Relaxed structures: Fm-3m VN(100) on I41md NbP(001)

5 cells of VN(100) on 4 of NbP(001), with [031] along [010]; the film is strained by +2.9% and +2.9% in the plane and −1.3% along its normal. The learned potential PET-MAD placed the film on the substrate, for up to three pairs of terminations. DFT then relaxed up to 6 Å on each side of the interface, with the rest of the substrate held and the rest of the film rigid, and the same atoms of each slab alone.

The strained slab of Fm-3m VN(100) alone (30 N and 30 V atoms), relaxed in r2SCAN+rVV10:
60
Lattice="6.6686 0 0 0 6.6686 0 0 0 24" pbc="T T F"
N 4.91 0.842 6.915
N 0.845 2.177 6.93
N 3.526 3.427 6.901
N 6.113 4.831 6.869
N 2.233 6.088 6.955
V 0.13 0.376 7.132
V 3.113 1.536 7.116
V 1.304 4.192 7.122
V 5.523 2.841 7.182
V 4.182 5.216 7.159
V 6.398 4.872 8.897
V 2.011 6.03 8.93
N 0.145 0.187 9.031
V 4.82 0.98 9.042
N 2.846 1.361 9.008
N 5.651 2.868 9.048
V 3.622 3.299 9
N 1.619 4.042 9.012
N 4.231 5.42 8.986
V 0.998 2.08 9.054
N 0.825 2.222 11.044
V 5.406 2.944 11.031
N 3.429 3.399 11.012
N 6.258 4.868 10.983
N 2.299 6.099 10.983
V 0.361 0.222 11.071
N 4.872 0.819 11.052
V 2.68 1.347 11.079
V 1.483 4.317 11.081
V 4.322 5.209 11.076
N 0.2 0.128 13.026
V 4.868 0.794 13.026
N 2.868 1.461 13.026
V 0.867 2.128 13.026
N 5.535 2.795 13.026
V 3.535 3.462 13.026
N 1.534 4.129 13.026
V 6.202 4.796 13.026
N 4.202 5.463 13.026
V 2.201 6.129 13.026
N 4.877 0.797 15.042
N 0.876 2.131 15.042
N 3.543 3.465 15.042
N 6.211 4.798 15.042
N 2.21 6.132 15.042
V 0.21 0.129 15.117
V 2.878 1.463 15.117
V 5.545 2.797 15.117
V 1.544 4.13 15.117
V 4.212 5.464 15.117
V 4.873 0.795 16.911
V 0.872 2.129 16.911
V 3.539 3.463 16.911
V 6.207 4.797 16.911
V 2.206 6.13 16.911
N 0.209 0.13 17.13
N 2.876 1.464 17.13
N 5.544 2.797 17.13
N 1.542 4.131 17.13
N 4.21 5.465 17.13
